Relaxed crystal structures

Zr9Mo4Co (P63/mmc), relaxed in r2SCAN:
{"group": "P6_3/mmc", "cell": {"a": 8.804, "c": 8.382}, "sites": [["Zr", "6h", 0.5425, 0.085, 0.25], ["Zr", "12k", 0.2012, 0.4024, 0.0589], ["Mo", "2a", 0, 0, 0], ["Mo", "6h", 0.8902, 0.7804, 0.25], ["Co", "2c", "1/3", "2/3", 0.25]]}
